Relaxed surfaces of Fe7B3 (P63mc)

Miller indices refer to the conventional cell with roughly a = 7.2 Å, c = 4.4 Å. A slab's termination, or an adsorbate's site, needn't be the most stable one. Unless it was free, the lattice is the bulk crystal's, which may come from another functional.

A (0001) slab (18 B and 42 Fe atoms, net moment 98 μB), relaxed in r2SCAN with the first 20 atoms held:
60
Lattice="7.1941 0 0 -3.5971 6.2303 0 0 0 25.9568" pbc="T T F"
Fe 0 4.154 11.339
Fe 3.597 0.53 11.391
Fe 2.258 2.85 11.391
Fe 4.936 2.85 11.391
B 0 2.334 12.278
B -1.576 5.063 12.278
B 1.576 5.063 12.278
Fe 1.37 0.791 12.483
Fe 5.825 0.791 12.483
Fe 3.597 4.649 12.483
Fe 3.597 2.077 13.474
Fe -1.339 3.38 13.526
Fe 1.339 3.38 13.526
Fe 0 5.7 13.526
B 2.021 1.167 14.413
B 5.173 1.167 14.413
B 3.597 3.896 14.413
Fe 0 1.581 14.618
Fe -2.228 5.44 14.618
Fe 2.228 5.44 14.618
Fe 3.597 0.502 7.135
Fe 2.234 2.864 7.135
Fe 4.961 2.864 7.135
Fe 0 4.154 7.134
B 0 2.282 7.853
B -1.621 5.089 7.853
B 1.621 5.089 7.853
Fe 1.32 0.762 8.296
Fe 5.874 0.762 8.296
Fe 3.597 4.706 8.296
Fe 3.597 2.077 9.136
Fe -1.344 3.378 9.22
Fe 1.344 3.378 9.22
Fe 0 5.705 9.22
B 2.03 1.172 10.178
B 5.164 1.172 10.178
B 3.597 3.886 10.178
Fe 0 1.596 10.357
Fe -2.215 5.432 10.357
Fe 2.215 5.432 10.357
Fe 0 4.154 15.618
Fe 3.597 0.517 15.671
Fe 2.246 2.857 15.671
Fe 4.948 2.857 15.671
Fe 1.378 0.796 16.648
Fe 5.816 0.796 16.648
B 0 2.385 16.595
Fe 3.597 4.639 16.648
B -1.532 5.038 16.595
B 1.532 5.038 16.595
Fe 3.597 2.077 17.684
Fe -1.463 3.309 17.947
Fe 1.463 3.309 17.947
Fe 0 5.843 17.947
B 2.064 1.192 18.588
B 5.13 1.192 18.588
Fe 0 1.435 18.619
B 3.597 3.847 18.588
Fe -2.354 5.513 18.619
Fe 2.354 5.513 18.619

A (10-11) slab (18 B and 42 Fe atoms, net moment 100.1 μB), relaxed in r2SCAN with the first 20 atoms held:
60
Lattice="7.1941 0 0 3.5971 7.5526 0 0 0 23.8318" pbc="T T F"
B 7.194 2.478 10.592
Fe 4.967 6.362 10.766
Fe 9.422 6.362 10.766
Fe 3.597 0.489 10.88
Fe 5.855 4.046 11.03
Fe 8.533 4.046 11.03
B 3.597 4.973 11.469
Fe 1.37 1.321 11.633
Fe 5.825 1.321 11.633
Fe 3.597 2.941 11.723
Fe 7.194 5.861 12.31
B 5.618 7.142 12.571
B 8.77 7.142 12.571
Fe 7.194 3.179 12.947
B 2.021 2.722 13.012
B 5.173 2.722 13.012
Fe 3.597 6.916 12.974
Fe 4.936 4.815 13.09
Fe 9.452 4.815 13.09
Fe 3.597 0.82 13.24
B 7.194 0.069 7.25
Fe 2.313 3.978 7.338
Fe 4.881 3.978 7.338
Fe 7.194 5.42 7.429
Fe 1.44 1.491 7.515
Fe 5.754 1.491 7.515
B 3.597 2.336 7.645
Fe 4.935 6.441 8.124
Fe 9.454 6.441 8.124
Fe 3.597 0.408 8.203
Fe 7.194 3.375 8.713
B 5.622 4.721 9.088
B 8.767 4.721 9.088
Fe 7.194 0.783 9.437
B 2.039 0.298 9.497
B 5.155 0.298 9.497
Fe 2.293 2.392 9.513
Fe 4.901 2.392 9.513
Fe 3.597 4.536 9.486
Fe 7.194 5.943 9.7
B 7.194 4.874 14.108
Fe 1.417 1.21 14.246
Fe 5.778 1.21 14.246
Fe 3.597 2.894 14.413
Fe 5.867 6.47 14.555
Fe 8.522 6.47 14.555
B 3.597 7.425 14.994
Fe 5.831 3.739 15.222
Fe 8.557 3.739 15.222
Fe 3.597 5.418 15.272
Fe 3.597 0.707 15.848
Fe 7.194 1.841 16.109
B 2.075 1.968 16.133
B 5.119 1.968 16.133
B 5.2 5.289 16.379
B 9.188 5.289 16.379
Fe 7.194 5.634 16.422
Fe 3.597 3.406 16.644
Fe 4.99 7.401 16.577
Fe 9.398 7.401 16.577

A (20-21) slab (30 B and 70 Fe atoms, net moment 166.2 μB), relaxed in r2SCAN with the first 34 atoms held:
100
Lattice="7.1941 0 0 3.5971 10.5697 0 0 0 26.4106" pbc="T T F"
Fe 7.194 0.163 11.262
B 5.618 10.323 11.476
B 8.77 10.323 11.476
Fe 1.339 3.79 11.682
Fe 5.855 3.79 11.682
B 7.194 2.165 11.791
B 3.597 4.81 11.787
B 5.618 7.223 12.103
B 8.77 7.223 12.103
Fe 7.194 5.928 12.284
Fe 7.194 8.606 12.324
Fe 3.597 7.144 12.559
Fe 3.597 0.386 12.726
Fe 3.597 2.979 12.704
Fe 1.37 1.421 13.159
Fe 5.825 1.421 13.159
Fe 4.967 9.334 13.178
Fe 9.422 9.334 13.178
Fe 2.258 5.202 13.368
Fe 4.936 5.202 13.368
Fe 7.194 3.612 13.778
B 2.021 3.202 13.992
B 5.173 3.202 13.992
Fe 5.855 7.239 14.198
Fe 8.533 7.239 14.198
B 7.194 5.614 14.308
B 3.597 8.259 14.304
B 2.021 0.101 14.619
B 5.173 0.101 14.619
Fe 3.597 1.485 14.841
Fe 7.194 9.377 14.801
Fe 7.194 0.023 15.075
Fe 3.597 3.834 15.242
Fe 3.597 6.428 15.22
B 1.689 0.257 7.161
B 5.505 0.257 7.161
Fe 7.194 1.439 7.314
Fe 3.597 9.635 7.316
Fe 3.597 0.269 7.681
Fe 7.194 6.589 7.718
Fe 7.194 3.878 7.822
Fe 2.161 2.385 8.111
Fe 5.033 2.385 8.111
Fe 2.315 5.094 8.184
Fe 4.879 5.094 8.184
Fe 5.859 8.819 8.152
Fe 8.529 8.819 8.152
Fe 3.597 7.296 8.774
B 5.605 6.905 8.99
B 8.783 6.905 8.99
Fe 1.395 0.268 9.225
Fe 5.8 0.268 9.225
B 3.597 1.443 9.319
B 3.597 9.276 9.295
B 1.567 3.768 9.581
B 5.627 3.768 9.581
Fe 7.194 2.434 9.758
Fe 7.194 5.164 9.779
Fe 3.597 3.704 9.982
Fe 7.194 7.554 10.182
Fe 7.194 10.099 10.189
Fe 4.983 8.53 10.622
Fe 9.406 8.53 10.622
Fe 2.231 5.903 10.676
Fe 4.964 5.903 10.676
Fe 2.255 1.755 10.875
Fe 4.939 1.755 10.875
Fe 1.352 2.195 15.695
Fe 5.842 2.195 15.695
Fe 5.808 4.883 15.655
Fe 8.581 4.883 15.655
Fe 4.935 8.65 15.897
Fe 9.453 8.65 15.897
Fe 7.194 7.031 16.277
B 5.139 6.652 16.584
B 9.249 6.652 16.584
Fe 2.261 0.124 16.692
Fe 4.934 0.124 16.692
B 7.194 9.043 16.785
B 7.194 1.138 16.957
B 2.026 3.582 17.122
B 5.168 3.582 17.122
Fe 3.597 2.277 17.279
Fe 3.597 5.023 17.382
Fe 7.194 3.317 17.581
Fe 3.597 7.379 17.813
Fe 3.597 9.845 17.807
Fe 5.967 5.55 18.111
Fe 8.422 5.55 18.111
Fe 5.885 8.217 18.159
Fe 8.503 8.217 18.159
Fe 1.536 1.527 18.491
Fe 5.658 1.527 18.491
Fe 3.597 0.041 18.829
B 5.295 10.034 18.77
B 9.093 10.034 18.77
Fe 2.249 3.684 19.225
Fe 4.945 3.684 19.225
B 3.597 2.018 19.315
B 7.194 4.342 19.252

A (11-21) slab (24 B and 56 Fe atoms, net moment 132.9 μB), relaxed in r2SCAN with the first 30 atoms held:
80
Lattice="8.3655 0 0 -0.9147 8.3153 0 0 0 25.011" pbc="T T F"
Fe 4.466 5.779 10.493
Fe 0.283 5.382 10.844
B 2.677 4.737 10.894
Fe -0.311 7.804 10.868
B -0.15 3.33 11.064
B 7.126 0.365 11.234
Fe 2.87 0.834 11.196
Fe 3.96 3.234 11.524
Fe 2.162 6.684 11.517
Fe 4.377 7.997 11.834
Fe 6.345 6.287 11.868
Fe 0.515 1.76 12.244
Fe 6.408 2.086 12.219
B 5.505 4.395 12.269
B 4.416 1.43 12.439
B 1.588 0.024 12.61
Fe 1.604 4.16 12.572
Fe 7.497 4.096 12.892
Fe 3.871 5.505 12.9
Fe 0.194 6.441 13.21
Fe 6.645 8.21 13.244
Fe 2.782 1.92 13.619
B 4.856 7.168 13.644
Fe 2.462 7.813 13.595
B 2.028 5.761 13.815
Fe 5.049 3.265 13.947
B 0.939 2.797 13.985
Fe 5.256 0.8 14.268
Fe 6.138 5.666 14.275
Fe 7.47 2.113 14.585
B 4.887 3.561 7.291
Fe 4.983 7.373 7.293
Fe 2.013 7.312 7.526
Fe 7.973 0.511 7.715
Fe 4.25 1.664 7.726
Fe 2.29 3.249 7.816
Fe 6.557 2.754 8.039
B 0.429 2.395 8.091
Fe 5.898 5.247 8.123
B 5.986 0.819 8.341
B 3.912 5.958 8.308
Fe -0.237 6.761 8.433
Fe 1.812 0.873 8.708
Fe -0.079 4.27 8.779
Fe 4.153 3.824 9.119
Fe 2.155 5.546 9.135
Fe 3.322 7.934 9.345
B 3.348 1.958 9.542
Fe 5.812 7.611 9.541
B 1.319 7.356 9.683
Fe 7.816 1.734 9.844
B 6.886 5.888 9.843
Fe 1.69 3.076 10.146
Fe 5.322 1.627 10.169
Fe 6.369 3.988 10.448
Fe 1.076 0.461 14.592
Fe 0.233 4.511 14.977
B -0.732 6.906 14.988
Fe 2.664 4.181 15.054
B 6.626 3.867 15.214
Fe 3.722 6.494 15.275
B 3.842 2.477 15.388
Fe 1.277 6.606 15.57
Fe 6.011 7.963 15.72
Fe 3.295 0.616 15.918
Fe 1.239 2.309 16.173
Fe 4.905 4.287 16.222
Fe 5.698 1.896 16.324
B 7.778 1.306 16.489
B 4.112 8.171 16.482
Fe 7.182 5.684 16.61
B 3.196 5.179 17.007
Fe -0.105 8.162 16.99
Fe 7.491 3.314 17.075
Fe 1.288 4.597 17.283
Fe 4.93 6.427 17.349
Fe 3.267 2.911 17.368
B 2.275 1.065 17.523
B 0.431 6.351 17.616
Fe 2.355 7.183 17.578
